Relaxed point defects in BMn4Pt12 (Im-3m)

Each is one defect in a periodic cell, named by the atoms that it adds and removes. Nearby atoms may have rearranged, and its site needn't be the most stable one. Unless it was free, the lattice is the bulk crystal's, which may come from another functional.

One Mn vacancy (B4Mn15Pt48, net moment 69.5 μB), relaxed in r2SCAN:
67
Lattice="-7.9424 -7.9424 0 -7.9424 0 7.9424 15.8847 15.8847 -15.8847" pbc="T T T"
B 7.971 7.971 -15.856
Pt 11.897 11.897 -14.002
Mn 13.899 13.899 -13.899
Pt 7.959 7.959 -13.796
Pt 5.956 7.941 -11.915
Pt 7.951 9.928 -11.922
Pt 9.825 11.897 -11.93
B 11.885 11.885 -11.942
Pt 11.91 13.972 -11.918
Pt 7.944 7.944 -10.018
Pt 3.967 3.967 -9.855
Mn 5.954 5.954 -9.931
Pt 3.969 7.941 -9.929
Mn 5.957 9.928 -9.928
Mn 9.928 9.928 -9.941
Pt 7.944 11.915 -9.927
Mn 9.928 13.899 -9.928
Pt 1.986 3.973 -7.944
Pt 0.004 5.884 -7.938
Pt 3.969 5.956 -7.944
Pt 5.867 7.944 -7.941
B 7.94 7.94 -7.945
Pt 2.089 7.959 -7.926
Pt 3.963 9.928 -7.934
Pt 7.943 10.014 -7.942
Pt 5.958 11.915 -7.94
Mn 1.986 1.986 -5.957
Pt -0.002 3.973 -5.957
Pt 3.971 3.971 -6.043
Mn 1.986 5.969 -5.957
Mn 5.957 5.957 -5.957
Pt 3.963 7.951 -5.957
Mn 5.944 9.928 -5.957
Pt 0 0 -5.871
B -3.969 -3.969 -3.969
Pt -1.984 0.002 -3.97
Pt -0.002 1.986 -3.969
Pt -1.913 3.967 -3.975
Pt 1.9 3.971 -3.972
Pt -0.001 5.956 -3.973
Pt 3.97 6.047 -3.973
Pt 1.986 7.951 -3.98
Pt 3.955 9.825 -3.988
Pt 0.004 0.004 -2.058
Mn -5.957 -5.957 -1.973
Mn -1.983 -1.983 -1.983
Pt -3.97 0.002 -1.984
Mn -1.986 1.986 -1.986
Pt -0.001 3.969 -1.987
Mn 1.986 5.957 -1.986
Pt -3.973 -3.973 -1.895
Pt -7.926 -5.854 0.017
Pt -5.957 -3.98 0.008
Pt -7.941 -2.076 0.001
Pt -3.97 -1.984 0.002
Pt -5.871 0 0
Pt -2.058 0.004 0.004
Pt -3.969 1.986 -0.002
Pt -1.987 3.969 -0.001
Mn -9.915 -5.957 1.986
Pt -7.934 -3.98 1.986
Mn -5.957 -1.998 1.986
Pt -3.969 -0.002 1.986
Pt -9.838 -3.973 3.97
Pt -7.94 -1.984 3.972
Pt -5.957 -0.002 3.973
Pt -3.972 1.9 3.971
